Relaxed structures from a DFT study of TiI2 adsorbed on Al-terminated γ-TiAl(110)

They can include metastable forms and reference structures, such as a clean host or a free molecule. Learned potentials proposed many of the starting structures, and made any amorphous part.

A slab (Al48I2Ti37, net moment 0.5 μB), relaxed in rev-vdW-DF2 with the first 48 atoms held:
87
Lattice="12.1905 0 0 -4.0635 11.2331 0 0 0 25" pbc="T T F"
Al 0 1.404 6
Al 4.064 1.404 6
Al 8.127 1.404 6
Al 0 4.212 6
Al 4.064 4.212 6
Al 8.127 4.212 6
Al 0 7.021 6
Al 4.064 7.021 6
Al 8.127 7.021 6
Al 0 9.829 6
Al 4.064 9.829 6
Al 8.127 9.829 6
Ti 2.032 0 7.404
Ti 6.095 0 7.404
Ti 10.159 0 7.404
Ti 2.032 2.808 7.404
Ti 6.095 2.808 7.404
Ti 10.159 2.808 7.404
Ti -2.032 5.617 7.404
Ti 2.032 5.617 7.404
Ti 6.095 5.617 7.404
Ti -2.032 8.425 7.404
Ti 2.032 8.425 7.404
Ti 6.095 8.425 7.404
Al 0 1.404 8.808
Al 4.064 1.404 8.808
Al 8.127 1.404 8.808
Al 0 4.212 8.808
Al 4.064 4.212 8.808
Al 8.127 4.212 8.808
Al 0 7.021 8.808
Al 4.064 7.021 8.808
Al 8.127 7.021 8.808
Al 0 9.829 8.808
Al 4.064 9.829 8.808
Al 8.127 9.829 8.808
Ti 2.032 0 10.212
Ti 6.095 0 10.212
Ti 10.159 0 10.212
Ti 2.032 2.808 10.212
Ti 6.095 2.808 10.212
Ti 10.159 2.808 10.212
Ti -2.032 5.617 10.212
Ti 2.032 5.617 10.212
Ti 6.095 5.617 10.212
Ti -2.032 8.425 10.212
Ti 2.032 8.425 10.212
Ti 6.095 8.425 10.212
Al 0 1.408 11.627
Al 4.061 1.392 11.633
Al 8.132 1.416 11.641
Al 0.013 4.217 11.625
Al 4.063 4.196 11.617
Al 4.065 7.037 11.617
Al 8.114 7.016 11.625
Al -0.005 9.817 11.641
Al 4.066 9.841 11.633
Al 8.127 9.826 11.627
Al 8.124 4.211 11.651
Al 0.003 7.022 11.651
Ti 10.168 0.027 13.04
Ti 2.03 2.808 13.036
Ti 2.107 5.618 13.016
Ti 6.021 5.615 13.015
Ti 6.097 8.426 13.036
Ti -2.041 11.207 13.04
Ti 6.095 0 13.052
Ti 6.083 2.807 13.052
Ti 10.176 2.844 13.085
Ti -2.032 5.617 13.073
Ti -2.05 8.39 13.085
Ti 2.044 8.426 13.052
Al 0.02 1.399 14.349
Al 8.107 9.835 14.349
Al 4.048 1.394 14.359
Al 8.122 1.414 14.367
Al 0.119 4.211 14.421
Al 4.052 4.199 14.374
Al 8.068 4.22 14.408
Al 0.059 7.013 14.408
Al 4.076 7.035 14.374
Al 8.007 7.023 14.421
Al 0.005 9.82 14.367
Al 4.079 9.84 14.359
Ti -2.032 5.617 15.688
I -0.43 4.09 17.25
I 8.555 7.143 17.249

A slab (Al48I2Ti37, net moment 0.6 μB), relaxed in rev-vdW-DF2 with the first 48 atoms held:
87
Lattice="12.1905 0 0 -4.0635 11.2331 0 0 0 25" pbc="T T F"
Al 0 1.404 6
Al 4.064 1.404 6
Al 8.127 1.404 6
Al 0 4.212 6
Al 4.064 4.212 6
Al 8.127 4.212 6
Al 0 7.021 6
Al 4.064 7.021 6
Al 8.127 7.021 6
Al 0 9.829 6
Al 4.064 9.829 6
Al 8.127 9.829 6
Ti 2.032 0 7.404
Ti 6.095 0 7.404
Ti 10.159 0 7.404
Ti 2.032 2.808 7.404
Ti 6.095 2.808 7.404
Ti 10.159 2.808 7.404
Ti -2.032 5.617 7.404
Ti 2.032 5.617 7.404
Ti 6.095 5.617 7.404
Ti -2.032 8.425 7.404
Ti 2.032 8.425 7.404
Ti 6.095 8.425 7.404
Al 0 1.404 8.808
Al 4.064 1.404 8.808
Al 8.127 1.404 8.808
Al 0 4.212 8.808
Al 4.064 4.212 8.808
Al 8.127 4.212 8.808
Al 0 7.021 8.808
Al 4.064 7.021 8.808
Al 8.127 7.021 8.808
Al 0 9.829 8.808
Al 4.064 9.829 8.808
Al 8.127 9.829 8.808
Ti 2.032 0 10.212
Ti 6.095 0 10.212
Ti 10.159 0 10.212
Ti 2.032 2.808 10.212
Ti 6.095 2.808 10.212
Ti 10.159 2.808 10.212
Ti -2.032 5.617 10.212
Ti 2.032 5.617 10.212
Ti 6.095 5.617 10.212
Ti -2.032 8.425 10.212
Ti 2.032 8.425 10.212
Ti 6.095 8.425 10.212
Al 0.006 1.413 11.634
Al 4.067 1.414 11.627
Al 8.12 1.382 11.638
Al 0.002 4.21 11.627
Al 4.067 4.231 11.639
Al 8.125 4.2 11.632
Al -0.021 7.012 11.616
Al 8.141 7.004 11.616
Al -0.021 9.838 11.615
Al 8.144 9.846 11.616
Al 4.069 7.037 11.664
Al 4.066 9.812 11.663
Ti 2.053 0.021 13.041
Ti 2.046 2.84 13.042
Ti 6.1 2.793 13.047
Ti 10.148 2.79 13.042
Ti -2.022 5.597 13.041
Ti 6.121 5.635 13.048
Ti -2.055 8.425 13.005
Ti 6.238 8.426 13.032
Ti 6.116 11.211 13.048
Ti 2.026 5.661 13.082
Ti 1.893 8.424 13.062
Ti 2.022 11.191 13.084
Al -0.023 4.193 14.347
Al 0.019 1.411 14.354
Al 4.044 1.431 14.354
Al 8.13 1.377 14.368
Al 4.083 4.237 14.368
Al 8.134 4.2 14.361
Al 8.171 7.005 14.377
Al 4.144 7.062 14.4
Al 4.14 9.786 14.399
Al 8.175 9.848 14.376
Al -0.113 7.001 14.451
Al -0.112 9.848 14.452
Ti 1.999 8.424 15.661
I 0.932 6.381 17.137
I 0.917 10.456 17.142

A slab (Al48I2Ti37, net moment 0.6 μB), relaxed in rev-vdW-DF2 with the first 48 atoms held:
87
Lattice="12.1905 0 0 -4.0635 11.2331 0 0 0 25" pbc="T T F"
Al 0 1.404 6
Al 4.064 1.404 6
Al 8.127 1.404 6
Al 0 4.212 6
Al 4.064 4.212 6
Al 8.127 4.212 6
Al 0 7.021 6
Al 4.064 7.021 6
Al 8.127 7.021 6
Al 0 9.829 6
Al 4.064 9.829 6
Al 8.127 9.829 6
Ti 2.032 0 7.404
Ti 6.095 0 7.404
Ti 10.159 0 7.404
Ti 2.032 2.808 7.404
Ti 6.095 2.808 7.404
Ti 10.159 2.808 7.404
Ti -2.032 5.617 7.404
Ti 2.032 5.617 7.404
Ti 6.095 5.617 7.404
Ti -2.032 8.425 7.404
Ti 2.032 8.425 7.404
Ti 6.095 8.425 7.404
Al 0 1.404 8.808
Al 4.064 1.404 8.808
Al 8.127 1.404 8.808
Al 0 4.212 8.808
Al 4.064 4.212 8.808
Al 8.127 4.212 8.808
Al 0 7.021 8.808
Al 4.064 7.021 8.808
Al 8.127 7.021 8.808
Al 0 9.829 8.808
Al 4.064 9.829 8.808
Al 8.127 9.829 8.808
Ti 2.032 0 10.212
Ti 6.095 0 10.212
Ti 10.159 0 10.212
Ti 2.032 2.808 10.212
Ti 6.095 2.808 10.212
Ti 10.159 2.808 10.212
Ti -2.032 5.617 10.212
Ti 2.032 5.617 10.212
Ti 6.095 5.617 10.212
Ti -2.032 8.425 10.212
Ti 2.032 8.425 10.212
Ti 6.095 8.425 10.212
Al 0.007 1.416 11.643
Al 4.061 1.408 11.643
Al 8.122 1.39 11.63
Al -0.007 4.206 11.636
Al 4.072 4.205 11.635
Al 8.126 4.193 11.611
Al -0.005 7.026 11.636
Al 4.066 7.025 11.636
Al 8.129 7.037 11.609
Al 0.004 9.821 11.641
Al 4.054 9.814 11.639
Al 8.131 9.845 11.628
Ti 10.153 -0.001 13.039
Ti 6.103 2.804 13.04
Ti 10.146 2.809 13.042
Ti 6.169 5.613 12.998
Ti 10.085 5.613 12.997
Ti -2.053 8.434 13.032
Ti 6.12 8.426 13.031
Ti 2.032 11.205 13.044
Ti 2.036 0.028 13.054
Ti 2.037 2.848 13.13
Ti 2.031 5.593 13.071
Ti 2.028 8.37 13.12
Al -0.017 1.408 14.366
Al 4.087 1.401 14.371
Al 8.122 1.395 14.363
Al 8.124 4.201 14.375
Al -0.096 7.03 14.367
Al 4.156 7.029 14.365
Al 8.13 7.025 14.366
Al -0.021 9.827 14.369
Al 4.083 9.822 14.366
Al 8.127 9.842 14.359
Al -0.121 4.212 14.464
Al 4.188 4.211 14.465
Ti 2.032 5.629 15.646
I 4.115 4.749 17.261
I -0.051 4.755 17.261
